Relaxed structures from a DFT study of one H2O molecule in amorphous Ta2O5

They can include metastable forms, forms that only their symmetry keeps from distorting, and reference structures, such as a clean host or a free molecule. Many lattices were held, and may come from another functional. Learned potentials proposed many of the starting structures, and made any amorphous part.

A cell of the film with one added H2O (2 H, 76 O and 30 Ta atoms), relaxed in r2SCAN+rVV10:
108
Lattice="11.3872 -0.148 0.0195 -0.149 11.5945 -0.032 0.0188 -0.0316 11.5878" pbc="T T T"
O 8.198 4.246 0.014
O 1.098 0.966 0.128
Ta 2.937 8.607 0.145
O 10.392 6.221 0.194
O 7.474 10.552 0.407
O 4.805 8.784 0.523
O 2.481 10.378 0.532
Ta 6.452 5.048 0.588
O 1.056 8.025 0.725
Ta 9.767 4.779 1.079
O 9.679 8.692 1.117
O 1.589 3.381 1.304
O 8.74 2.323 1.568
O 3.661 1.031 1.715
O 6.343 3.531 1.741
O 5.425 6.185 1.681
Ta 8.313 9.756 1.841
O 7.027 8.374 2.046
O 3.125 8.002 2.185
Ta 5.156 8.012 2.31
O 8.552 5.483 2.424
O 9.788 11.066 2.399
O 10.89 4.237 2.52
O 0.702 9.694 2.748
Ta 1.178 7.784 2.779
O 6.613 0.707 2.886
Ta 7.327 2.371 2.945
Ta 1.326 4.129 2.974
O 1.825 5.887 3.009
O 10.796 6.939 3.046
O 1.338 0.783 3.234
O 5.004 9.793 3.218
O 3.143 3.278 3.362
Ta 3.078 1.438 3.53
Ta 11.198 10.964 3.564
O 7.755 10.298 3.656
H 4.067 4.371 4.058
O 8.822 2.139 4.157
Ta 9.344 6.183 4.176
O 5.374 7.342 4.178
Ta 6.07 10.853 4.266
O 4.597 0.566 4.361
O 6.345 3.101 4.422
O 0.669 3.189 4.541
H 4.512 5.896 4.464
O 8.325 7.763 4.589
O 1.544 8.101 4.616
O 4.455 4.952 4.757
O 9.79 4.492 5.001
O 7.458 5.572 4.96
O 11.026 9.766 5.103
O 10.692 0.557 5.246
Ta 10.303 2.653 5.191
O 2.79 1.615 5.486
O 10.539 6.872 5.601
Ta 6.691 7.376 5.574
O 6.229 9.337 5.608
Ta 6.163 4.316 5.905
O 6.045 0.056 6.189
Ta 0.454 8.208 6.189
Ta 4.446 1.263 6.337
O 5.737 6.046 6.635
Ta 10.156 10.709 6.667
O 5.016 2.984 6.808
O 8.337 10.682 6.832
O 10.051 2.69 7.019
O 7.615 3.781 6.986
O 1.794 9.631 7.133
O 1.348 6.91 7.205
O 10.532 8.984 7.348
O 7.266 8.104 7.438
Ta 6.564 10.027 7.532
O 3.734 0.401 7.778
O 4.709 9.674 7.823
Ta 9.128 4.092 8.096
O 11.048 -0.084 8.205
O 10.9 4.891 8.269
Ta 2.958 10.208 8.404
O 3.002 5.43 8.51
O 8.281 5.781 8.647
O 6.751 0.065 8.695
Ta 1.065 5.916 8.808
O 5.511 6.973 9.188
Ta 7.504 7.345 9.433
O 0.485 2.13 9.529
O 8.817 2.961 9.475
O 6.873 9.396 9.522
O 2.003 11.413 9.667
Ta 4.257 5.814 9.825
O 0.489 7.374 9.764
O 2.932 8.93 9.825
Ta 0.21 0.247 10.028
O 9.185 8.029 10.022
O 1.402 4.754 10.355
Ta 6.415 11.166 10.458
O 11.202 9.859 10.618
O 4.583 11.405 10.692
O 3.043 2.328 10.782
O 5.282 4.505 10.803
O 9.881 0.613 10.852
O 7.183 1.298 11.03
Ta 1.244 3.023 11.01
O 7.17 6.566 11.138
O 3.309 6.658 11.121
Ta 10.727 8.104 11.142
Ta 8.883 2.14 11.259
Ta 3.077 0.549 11.562
O 10.624 3.247 11.586

A cell of the film with one added H2O (2 H, 76 O and 30 Ta atoms), relaxed in r2SCAN+rVV10:
108
Lattice="11.3872 -0.148 0.0195 -0.149 11.5945 -0.032 0.0188 -0.0316 11.5878" pbc="T T T"
O 10.647 3.254 0.038
O 8.245 4.245 0.03
O 1.115 0.969 0.133
O 10.402 6.203 0.249
Ta 2.939 8.599 0.162
O 7.484 10.525 0.384
Ta 6.449 5.011 0.492
O 4.808 8.779 0.498
O 2.48 10.378 0.544
O 1.048 8.034 0.735
O 9.698 8.688 1.014
Ta 9.797 4.759 1.149
O 1.71 3.437 1.334
O 8.759 2.343 1.625
O 6.324 3.477 1.615
O 5.449 6.159 1.588
O 3.659 1.039 1.738
Ta 8.336 9.706 1.793
O 7.042 8.335 1.989
O 3.129 8.015 2.188
Ta 5.175 7.968 2.273
O 9.78 11.046 2.383
O 10.972 4.198 2.528
O 8.581 5.383 2.528
Ta 1.185 7.81 2.787
O 0.703 9.723 2.764
O 6.644 0.816 3.012
Ta 7.316 2.492 2.954
Ta 1.416 4.15 3.027
O 1.825 5.928 3.062
O 10.795 6.96 3.053
O 1.287 0.846 3.178
O 5.036 9.785 3.155
Ta 3.048 1.44 3.545
O 3.164 3.27 3.519
O 7.736 10.288 3.597
Ta 11.189 11.005 3.551
O 5.409 7.308 4.096
Ta 9.37 6.239 4.22
Ta 6.073 10.836 4.234
O 8.739 2.361 4.255
O 6.211 3.424 4.268
O 4.58 0.55 4.35
O 8.2 7.746 4.477
O 0.7 3.189 4.564
O 1.522 8.139 4.632
O 9.937 4.587 5.047
O 11.07 9.854 5.136
O 10.631 0.624 5.22
Ta 10.325 2.729 5.217
O 7.599 5.574 5.225
O 2.701 1.421 5.514
Ta 6.622 7.333 5.535
O 10.454 7.048 5.617
O 6.203 9.322 5.585
Ta 6.232 4.262 5.947
O 6.031 0.038 6.18
Ta 0.464 8.275 6.217
Ta 4.403 1.192 6.319
O 5.493 5.931 6.43
O 4.89 2.978 6.652
Ta 10.159 10.781 6.672
O 8.335 10.668 6.803
O 7.548 3.556 7.034
O 10.069 2.757 7.051
O 1.24 6.847 7.154
O 1.833 9.604 7.157
H 2.255 3.63 7.355
O 7.198 8.048 7.396
O 10.572 9.081 7.386
Ta 6.572 10.011 7.501
O 1.335 3.823 7.594
O 3.757 0.398 7.832
O 4.725 9.665 7.84
H 0.975 3.05 8.111
O 11.028 0.005 8.216
Ta 9.053 4.058 8.155
Ta 2.985 10.193 8.436
O 10.676 4.995 8.465
O 3.061 5.563 8.469
O 8.062 5.697 8.579
O 6.755 0.057 8.675
Ta 1.057 5.776 8.715
O 5.485 7.065 9.204
Ta 7.494 7.331 9.4
O 0.553 2.135 9.528
O 8.819 2.899 9.522
O 6.944 9.395 9.483
O 2.019 11.402 9.686
Ta 4.244 5.893 9.837
O 0.564 7.251 9.764
O 2.945 8.911 9.837
O 9.242 7.898 9.926
Ta 0.234 0.221 10.045
O 1.483 4.701 10.32
Ta 6.441 11.159 10.437
O 11.214 9.812 10.521
O 5.292 4.509 10.685
O 4.609 11.395 10.7
O 3.074 2.308 10.803
O 9.934 0.604 10.909
O 7.231 1.266 11.047
Ta 1.284 3.019 11.07
O 7.19 6.555 11.102
Ta 10.779 8.024 11.06
O 3.296 6.647 11.193
Ta 8.924 2.123 11.314
Ta 3.111 0.535 11.582

A cell of the film with one added H2O (2 H, 76 O and 30 Ta atoms), relaxed in r2SCAN+rVV10:
108
Lattice="11.3872 -0.148 0.0195 -0.149 11.5945 -0.032 0.0188 -0.0316 11.5878" pbc="T T T"
O 10.643 3.261 0.036
O 8.174 4.243 0.03
O 1.078 0.978 0.114
Ta 2.917 8.588 0.107
O 10.245 6.235 0.281
O 4.787 8.758 0.426
O 7.484 10.587 0.372
Ta 6.377 4.949 0.515
O 2.464 10.366 0.476
O 1.046 7.984 0.725
O 1.797 3.42 1.247
Ta 9.766 4.724 1.164
O 9.728 8.716 1.167
O 8.798 2.392 1.591
O 5.4 6.157 1.573
O 3.643 1.026 1.693
O 6.359 3.51 1.768
Ta 8.316 9.756 1.805
O 7.037 8.363 1.904
O 3.142 8.046 2.145
Ta 5.18 7.979 2.228
O 11.123 4.339 2.391
O 9.769 11.088 2.398
O 8.63 5.233 2.663
Ta 1.221 7.792 2.795
O 0.676 9.68 2.752
Ta 1.526 4.166 2.926
Ta 7.47 2.534 3.042
O 6.74 0.871 3.144
O 1.937 5.952 3.068
O 10.836 6.935 3.112
O 5.051 9.809 3.116
O 1.325 0.734 3.163
O 3.272 3.253 3.438
Ta 3.051 1.434 3.5
O 7.734 10.253 3.61
Ta 11.18 10.964 3.559
O 5.524 7.323 4.025
O 9.061 2.294 4.124
Ta 6.071 10.844 4.231
O 4.558 0.547 4.329
O 0.784 3.082 4.313
Ta 9.476 6.169 4.282
O 8.237 7.668 4.437
O 6.577 3.422 4.487
O 1.557 8.138 4.64
O 10.196 4.532 4.966
O 10.997 9.766 5.116
O 10.704 0.546 5.268
Ta 10.498 2.671 5.278
O 2.682 1.435 5.502
Ta 6.686 7.348 5.514
O 7.785 5.573 5.565
O 6.204 9.313 5.572
O 10.517 6.982 5.704
Ta 6.266 4.328 6.119
O 6.005 0.03 6.172
Ta 0.497 8.287 6.224
Ta 4.399 1.204 6.303
O 5.42 5.979 6.28
H 1.486 2.196 6.421
O 4.886 2.981 6.571
Ta 10.129 10.718 6.674
O 0.666 2.614 6.797
O 8.305 10.623 6.782
O 9.474 2.841 6.872
O 1.791 9.733 7.089
O 1.365 6.987 7.265
O 7.17 8.06 7.411
O 10.576 9.042 7.412
Ta 6.53 9.997 7.498
O 7.156 3.877 7.678
O 3.756 0.446 7.836
H 0.539 2.373 7.753
O 4.675 9.681 7.79
O 10.942 -0.024 8.233
Ta 9.025 4.149 8.178
O 10.884 4.809 8.194
Ta 2.946 10.233 8.403
O 2.945 5.332 8.451
O 6.775 0.043 8.664
O 8.389 5.929 8.667
Ta 1.011 5.866 8.768
O 5.497 6.818 9.061
O 0.502 2.117 9.483
Ta 7.449 7.367 9.455
O 6.796 9.377 9.504
O 8.999 2.975 9.55
O 1.97 11.418 9.653
Ta 4.206 5.731 9.756
O 0.361 7.266 9.777
O 2.868 8.924 9.775
Ta 0.181 0.202 10.05
O 9.094 8.098 10.126
O 1.381 4.734 10.327
Ta 6.413 11.174 10.43
O 11.204 9.819 10.589
O 3.027 2.295 10.72
O 4.581 11.415 10.664
O 5.194 4.399 10.751
O 9.889 0.593 10.91
O 7.195 1.321 10.991
Ta 1.232 3.015 11.009
O 3.284 6.653 11.02
O 7.075 6.506 11.091
Ta 10.686 8.06 11.163
Ta 8.894 2.13 11.289
Ta 3.069 0.547 11.538

A cell of the film with one added H2O (2 H, 76 O and 30 Ta atoms), relaxed in r2SCAN+rVV10:
108
Lattice="11.3872 -0.148 0.0195 -0.149 11.5945 -0.032 0.0188 -0.0316 11.5878" pbc="T T T"
Ta 3.065 0.541 0.024
O 8.213 4.238 0.049
O 10.63 3.243 0.079
Ta 2.929 8.537 0.147
O 1.111 0.935 0.191
O 10.358 6.193 0.296
O 4.807 8.668 0.435
O 7.458 10.509 0.403
Ta 6.392 4.92 0.472
O 2.516 10.32 0.542
O 1.043 7.988 0.767
O 9.685 8.693 1.15
Ta 9.774 4.727 1.175
O 1.68 3.441 1.355
O 8.755 2.342 1.61
O 6.294 3.393 1.6
O 5.425 6.08 1.581
O 3.642 1.012 1.754
Ta 8.282 9.73 1.864
O 7.063 8.275 1.964
Ta 5.201 7.91 2.223
O 3.143 7.951 2.168
O 9.756 11.034 2.455
O 10.944 4.204 2.585
O 8.593 5.37 2.574
Ta 1.199 7.79 2.807
O 0.722 9.701 2.776
O 6.7 0.704 2.929
Ta 7.312 2.402 2.933
O 5.037 9.784 2.97
Ta 1.393 4.138 3.054
O 1.822 5.911 3.127
O 10.825 6.949 3.09
O 1.297 0.82 3.191
Ta 3.065 1.461 3.567
O 3.149 3.286 3.551
O 7.65 10.238 3.642
Ta 11.207 10.983 3.574
O 5.446 7.326 4.072
O 8.749 2.266 4.229
Ta 9.401 6.173 4.248
Ta 5.932 10.793 4.209
O 4.74 0.81 4.289
O 6.279 3.4 4.251
O 8.28 7.709 4.521
O 0.691 3.155 4.591
O 1.622 8.183 4.657
H 3.132 9.588 4.787
O 9.898 4.515 5.126
O 10.64 0.563 5.244
Ta 10.313 2.649 5.212
O 7.618 5.546 5.22
O 11.093 9.813 5.156
O 3.794 10.133 5.262
O 2.695 1.286 5.498
Ta 6.657 7.298 5.52
O 10.566 6.939 5.637
O 6.254 9.282 5.575
Ta 6.25 4.217 5.936
H 4.056 9.6 6.042
O 6.004 -0.025 6.192
Ta 0.489 8.258 6.225
Ta 4.394 1.134 6.329
O 5.49 5.887 6.365
O 4.944 2.905 6.618
Ta 10.156 10.726 6.697
O 8.334 10.622 6.844
O 10.058 2.632 7.045
O 7.577 3.599 7.081
O 1.778 9.66 7.204
O 1.353 6.955 7.266
O 7.196 8 7.393
O 10.544 9.005 7.378
Ta 6.559 9.968 7.492
O 4.676 9.597 7.77
O 3.792 0.386 7.896
Ta 9.155 4.047 8.1
O 10.907 4.867 8.249
O 11.01 -0.076 8.259
O 2.965 5.348 8.453
Ta 2.964 10.206 8.464
O 8.274 5.729 8.585
O 6.731 -0.002 8.674
Ta 1.057 5.888 8.824
O 5.492 6.871 9.065
Ta 7.481 7.291 9.392
O 8.906 2.961 9.524
O 6.857 9.33 9.484
O 0.484 2.1 9.602
Ta 4.228 5.751 9.748
O 1.992 11.389 9.72
O 0.463 7.31 9.826
O 2.923 8.894 9.831
O 9.157 7.947 10.049
Ta 0.212 0.216 10.08
O 1.398 4.699 10.349
Ta 6.423 11.123 10.446
O 11.181 9.813 10.632
O 5.239 4.393 10.669
O 4.6 11.372 10.715
O 3.05 2.287 10.822
O 9.901 0.582 10.943
O 7.229 1.257 10.999
O 7.091 6.474 11.047
O 3.277 6.604 11.043
Ta 1.265 2.996 11.08
Ta 10.692 8.062 11.18
Ta 8.909 2.117 11.294

A cell of the film with one added H2O (2 H, 76 O and 30 Ta atoms), relaxed in r2SCAN+rVV10:
108
Lattice="11.3872 -0.148 0.0195 -0.149 11.5945 -0.032 0.0188 -0.0316 11.5878" pbc="T T T"
O 1.128 1.02 0.147
O 10.652 3.319 0.074
O 8.252 4.292 0.071
Ta 2.905 8.616 0.119
O 10.4 6.261 0.281
Ta 6.421 4.999 0.442
O 4.784 8.773 0.418
O 7.462 10.614 0.367
O 2.508 10.403 0.503
O 1.026 8.074 0.74
O 9.672 8.745 1.088
Ta 9.798 4.818 1.184
O 1.694 3.558 1.303
O 5.42 6.174 1.488
O 8.731 2.318 1.591
O 6.319 3.498 1.614
O 3.656 1.072 1.716
Ta 8.289 9.794 1.796
O 7.026 8.385 1.933
O 3.118 8.019 2.133
Ta 5.161 7.982 2.188
O 9.758 11.111 2.381
O 10.94 4.214 2.587
O 8.606 5.472 2.567
Ta 1.147 7.86 2.788
O 0.704 9.781 2.758
Ta 7.297 2.454 2.925
O 6.631 0.772 2.96
Ta 1.409 4.203 3.026
O 1.803 5.981 3.085
O 10.778 7.04 3.103
O 1.264 0.925 3.15
O 5.004 9.751 3.151
Ta 3.04 1.472 3.525
O 3.148 3.303 3.493
Ta 11.178 11.068 3.533
O 7.719 10.29 3.605
O 5.416 7.214 3.969
O 8.735 2.39 4.209
Ta 6.032 10.825 4.226
O 4.562 0.544 4.32
O 6.177 3.313 4.268
Ta 9.292 6.303 4.285
O 0.706 3.286 4.607
O 8.111 7.748 4.608
O 1.591 8.207 4.629
O 11.058 9.9 5.113
O 10.622 0.661 5.188
Ta 10.32 2.786 5.186
O 9.837 4.636 5.162
O 7.496 5.569 5.172
O 2.69 1.444 5.477
H 3.547 7.988 5.486
O 10.489 7.077 5.63
Ta 6.406 7.279 5.556
O 6.164 9.322 5.564
Ta 6.31 4.152 5.949
O 6.003 0.03 6.159
O 4.157 7.749 6.209
Ta 0.462 8.359 6.192
Ta 4.381 1.196 6.305
O 5.502 5.739 6.522
H 3.791 6.944 6.619
O 4.962 2.922 6.696
Ta 10.144 10.836 6.653
O 8.328 10.671 6.762
O 10.145 2.713 7.019
O 7.667 3.535 7.042
O 1.83 9.732 7.094
O 1.324 7.024 7.196
O 7.114 8.034 7.388
O 10.574 9.135 7.371
Ta 6.558 10.014 7.471
O 3.733 0.454 7.836
O 4.732 9.772 7.919
Ta 9.194 4.114 8.076
O 10.98 0.033 8.228
O 10.936 4.945 8.23
O 3.013 5.53 8.371
Ta 2.957 10.256 8.424
O 8.264 5.777 8.516
O 6.808 0.078 8.626
Ta 1.086 5.972 8.778
O 5.484 6.98 9.134
Ta 7.502 7.357 9.353
O 8.953 3.056 9.516
O 6.938 9.407 9.467
O 0.484 2.18 9.569
O 1.993 11.454 9.679
Ta 4.229 5.827 9.752
O 0.496 7.378 9.794
O 2.864 8.943 9.795
Ta 0.217 0.298 10.038
O 9.2 7.978 9.975
O 1.479 4.747 10.256
Ta 6.45 11.219 10.387
O 5.27 4.464 10.641
O 11.183 9.884 10.587
O 4.62 11.46 10.667
O 3.067 2.36 10.785
O 9.919 0.646 10.924
O 7.246 1.351 10.941
Ta 1.278 3.069 11.046
O 7.164 6.523 11.016
O 3.274 6.671 11.047
Ta 10.711 8.131 11.128
Ta 8.936 2.187 11.287
Ta 3.106 0.583 11.56

A cell of the film with one added H2O (2 H, 76 O and 30 Ta atoms), relaxed in r2SCAN+rVV10:
108
Lattice="11.1904 -0.1699 0.1447 -0.1699 11.0845 -0.0022 0.1446 -0.0031 11.2043" pbc="T T T"
O 4.3 4.771 0.061
O 8.04 1.238 0.257
O 1.529 4.557 0.565
Ta 5.557 8.971 0.657
Ta 0.622 6.232 0.84
O 2.533 7.074 0.882
O 9.148 8.623 0.906
O 5.767 1.618 1.213
O 4.062 10.19 1.232
O 6.798 10.356 1.209
O 0.505 8.217 1.345
Ta 4.286 6.032 1.522
Ta 2.519 8.999 1.515
O 3.434 2.527 1.571
O 10.085 5.645 1.613
H 7.907 8.025 1.61
O 9.126 10.843 1.945
O 6.965 7.943 1.967
O 4.401 7.98 1.986
O 0.988 10.463 2
H 6.79 7.013 2.234
Ta 7.658 0.981 2.342
Ta 10.383 9.259 2.265
O 7.51 2.926 2.509
O 5.826 5.477 2.475
Ta 4.556 1.644 2.831
O 3.232 5.363 2.923
O 0.864 6.151 2.89
O 0.571 1.562 3.137
O 6.162 0.561 3.411
O 10.161 3.581 3.352
O 9.761 7.736 3.397
Ta 10.154 5.496 3.541
O 2.397 9.181 3.451
O 8.203 5.423 3.583
Ta 6.78 4.215 3.704
O 3.179 0.768 3.78
O 5.048 3.126 3.764
Ta 1.434 0.013 3.893
O 8.832 1.141 3.915
O 10.679 9.808 4.191
Ta 10.355 2.051 4.428
Ta 2.159 5.76 4.458
O 4.639 9.591 4.799
O 0.353 4.981 4.892
O 7.894 9.259 5.034
O 7.515 3.165 5.181
O 3.868 6.812 5.182
O 1.525 7.424 5.194
O 0.567 1.067 5.448
O 9.802 6.322 5.377
Ta 9.468 8.284 5.358
Ta 3.031 8.667 5.354
O 2.686 4.291 5.516
O 6.089 5.109 5.603
O 1.785 10.213 5.742
Ta 6.179 9.859 5.909
O 10.075 2.987 6.048
O 7.221 0.477 6.136
O 5.939 7.958 6.24
Ta 10.442 4.796 6.698
O 10.687 8.909 6.692
Ta 5.184 6.322 6.75
O 9.754 0.142 6.915
Ta 0.206 10.863 6.923
Ta 7.133 3.624 6.952
O 8.474 7.619 7.001
O 4.821 10.84 7.122
O 3.408 8.621 7.243
O 5.601 2.507 7.261
O 8.671 4.803 7.331
O 3.074 2.139 7.385
Ta 2.552 3.962 7.451
O 0.701 4.115 7.53
O 3.589 5.619 7.532
O 11.12 6.365 7.699
Ta 8.13 0.486 7.831
O 7.12 9.687 7.79
O 8.113 2.377 8.058
O 6.047 4.873 8.099
Ta 4.566 1.196 8.201
O 0.615 0.907 8.446
O 0.992 9.608 8.53
O 5.91 7.157 8.584
Ta 7.794 8.027 8.672
Ta 0.158 7.76 8.871
O 3.17 -0.001 9.053
Ta 3.123 9.084 9.091
O 6.4 0.791 9.195
O 2.738 3.939 9.347
O 2.104 7.537 9.311
O 9.616 8.396 9.287
O 8.956 -0.12 9.44
O 7.945 6.324 9.812
Ta 6.264 5.631 9.923
Ta 1.267 0.151 10.089
O 4.587 2.204 10.119
O 4.634 8.985 10.181
O 7.272 9.018 10.445
O 6.883 3.844 10.475
O 11.175 6.462 10.504
Ta 6.503 2.029 10.68
O 1.816 1.742 10.878
O 2.114 9.691 10.893
Ta 2.967 3.295 11.106
O 10.705 10.558 11.068
Ta 8.674 10.269 11.196
O 5.678 6.917 11.269

A cell of the film with one added H2O (2 H, 76 O and 30 Ta atoms), relaxed in r2SCAN+rVV10:
108
Lattice="11.1904 -0.1699 0.1447 -0.1699 11.0845 -0.0022 0.1446 -0.0031 11.2043" pbc="T T T"
O 8.007 1.123 0.284
O 1.658 4.67 0.525
Ta 5.541 8.941 0.551
Ta 0.656 6.258 0.877
O 9.148 8.602 0.863
O 2.703 7.301 1.071
O 5.737 1.473 1.217
O 0.443 8.205 1.316
O 4.027 9.97 1.269
O 6.821 10.168 1.292
Ta 2.31 9.152 1.493
O 3.521 2.629 1.553
O 10.176 5.566 1.638
Ta 4.507 6.121 1.575
O 0.81 10.468 2.013
O 9.1 10.781 1.982
O 5.19 7.844 2.113
O 5.919 5.177 2.314
Ta 10.263 9.185 2.3
Ta 7.622 0.875 2.383
O 7.525 2.818 2.486
Ta 4.542 1.659 2.845
O 3.354 5.52 2.945
O 0.912 6.112 2.904
O 0.449 1.543 3.155
O 6.108 0.51 3.44
O 10.181 3.558 3.441
O 9.734 7.675 3.423
O 2.357 9.268 3.446
O 8.258 5.337 3.643
Ta 10.204 5.47 3.625
O 3.082 0.808 3.688
Ta 6.835 4.134 3.681
O 5.064 3.076 3.836
Ta 1.351 0.024 3.912
O 8.791 1.071 3.951
O 10.622 9.778 4.248
Ta 10.284 2.021 4.509
Ta 2.199 5.78 4.457
O 4.6 9.624 4.834
O 0.377 5.027 4.979
O 7.864 9.241 5.025
O 1.511 7.454 5.137
O 7.518 3.045 5.158
O 3.855 6.859 5.199
Ta 2.985 8.701 5.348
O 2.79 4.28 5.443
O 9.842 6.343 5.424
Ta 9.455 8.284 5.39
O 0.553 1.106 5.463
O 6.06 5.059 5.551
O 1.73 10.247 5.75
Ta 6.167 9.842 5.912
O 10.071 3.029 6.115
O 7.151 0.472 6.16
O 5.916 7.947 6.236
Ta 5.187 6.292 6.71
O 10.639 8.939 6.746
Ta 10.404 4.803 6.822
O 9.717 0.196 6.851
Ta 7.111 3.587 6.892
Ta 0.163 10.89 6.937
O 8.467 7.618 7.005
O 8.511 4.896 7.098
O 5.533 2.502 7.227
O 3.297 8.636 7.237
O 4.788 10.774 7.22
O 3.049 2.067 7.314
Ta 2.637 3.924 7.363
O 0.83 4.109 7.447
O 3.586 5.647 7.499
O 0.045 6.601 7.533
Ta 8.113 0.472 7.835
O 7.127 9.665 7.773
O 8.093 2.38 8.014
O 5.992 4.811 8.092
Ta 4.552 1.201 8.194
O 0.547 0.992 8.421
O 5.918 7.114 8.55
O 0.946 9.675 8.538
Ta 7.765 7.983 8.675
Ta 0.172 7.792 8.89
O 9.993 4.393 8.977
O 3.094 0.102 9.072
Ta 3.078 9.199 9.051
O 6.415 0.8 9.198
O 2.85 3.912 9.285
H 9.245 4.926 9.338
O 9.603 8.326 9.319
O 2.099 7.659 9.439
O 8.781 10.921 9.408
H 10.756 4.552 9.558
O 7.942 6.207 9.732
Ta 6.205 5.552 9.886
Ta 1.216 0.304 10.077
O 4.612 2.198 10.135
O 4.62 9.091 10.083
O 0.036 6.565 10.346
O 7.263 9.021 10.387
O 6.914 3.794 10.482
Ta 6.505 1.988 10.709
O 1.803 1.873 10.891
O 2.047 9.856 10.9
O 10.659 10.684 11.036
Ta 3.06 3.375 11.07
O 4.53 4.886 11.192
O 5.754 6.977 11.159
Ta 8.685 10.226 11.194

A cell of the film with one added H2O (2 H, 76 O and 30 Ta atoms), relaxed in r2SCAN+rVV10:
108
Lattice="11.1904 -0.1699 0.1447 -0.1699 11.0845 -0.0022 0.1446 -0.0031 11.2043" pbc="T T T"
O 4.319 4.722 0.24
O 7.967 1.134 0.3
Ta 5.526 8.914 0.517
O 1.593 4.633 0.553
O 7.654 5.79 0.634
H 8.636 5.744 0.714
Ta 0.676 6.257 0.849
O 9.143 8.597 0.82
O 2.688 7.271 1.079
O 4.017 9.95 1.246
O 5.718 1.495 1.264
O 0.443 8.22 1.273
O 6.787 10.169 1.262
H 7.252 5.626 1.513
Ta 2.3 9.149 1.485
O 3.41 2.489 1.627
O 10.141 5.584 1.577
Ta 4.451 6.087 1.597
O 0.828 10.474 1.991
O 9.072 10.771 1.966
O 5.214 7.828 2.062
Ta 10.262 9.191 2.249
Ta 7.601 0.875 2.38
O 5.87 5.245 2.484
O 7.47 2.82 2.564
Ta 4.53 1.633 2.894
O 3.292 5.454 2.948
O 0.868 6.163 2.866
O 0.52 1.545 3.135
O 10.175 3.545 3.351
O 9.695 7.678 3.354
O 2.346 9.234 3.432
O 6.114 0.468 3.468
Ta 10.182 5.452 3.55
O 8.237 5.314 3.572
O 3.114 0.751 3.769
Ta 6.804 4.111 3.795
Ta 1.365 -0.007 3.905
O 8.803 1.085 3.928
O 5.044 3.065 3.893
O 10.615 9.764 4.193
Ta 10.319 2.018 4.443
Ta 2.202 5.788 4.461
O 4.585 9.611 4.768
O 0.389 4.973 4.867
O 7.849 9.267 4.953
O 1.499 7.449 5.133
O 3.852 6.841 5.225
O 7.557 3.113 5.268
O 9.843 6.318 5.349
Ta 9.443 8.284 5.309
Ta 3.015 8.669 5.348
O 0.53 1.05 5.437
O 2.725 4.347 5.552
O 6.136 5.117 5.668
O 1.737 10.213 5.741
Ta 6.166 9.898 5.819
O 7.164 0.523 6.122
O 10.129 2.996 6.051
O 5.867 8.02 6.258
Ta 10.495 4.808 6.692
O 10.648 8.901 6.655
Ta 5.259 6.342 6.838
O 9.713 0.135 6.864
O 8.449 7.636 6.891
Ta 0.167 10.837 6.915
Ta 7.159 3.642 7.028
O 4.771 10.872 7.082
O 3.32 8.644 7.244
O 5.593 2.563 7.32
O 8.731 4.8 7.311
O 3.07 2.178 7.358
Ta 2.596 4.002 7.483
O 0.744 4.156 7.559
O 3.658 5.658 7.57
O 11.143 6.397 7.7
O 7.096 9.725 7.699
Ta 8.115 0.5 7.8
O 8.141 2.382 8.085
Ta 4.545 1.206 8.177
O 6.146 4.907 8.196
O 0.55 0.963 8.386
O 0.939 9.635 8.512
O 6.047 7.181 8.591
Ta 7.823 8.104 8.573
Ta 0.134 7.764 8.908
O 3.09 0.078 9.011
Ta 3.04 9.169 9.055
O 6.362 0.783 9.185
O 9.635 8.482 9.244
O 2.821 3.964 9.372
O 2.063 7.615 9.431
O 8.702 10.945 9.413
O 8.211 6.33 9.481
Ta 6.61 5.651 10.001
Ta 1.196 0.289 10.056
O 4.598 9.087 10.059
O 4.551 2.163 10.177
O 6.896 3.728 10.421
O 7.253 8.98 10.383
O 11.136 6.44 10.523
Ta 6.446 1.96 10.707
O 1.771 1.84 10.88
O 2.039 9.848 10.876
O 10.631 10.689 11.019
Ta 3.047 3.339 11.147
O 5.6 6.901 11.09
Ta 8.649 10.225 11.182
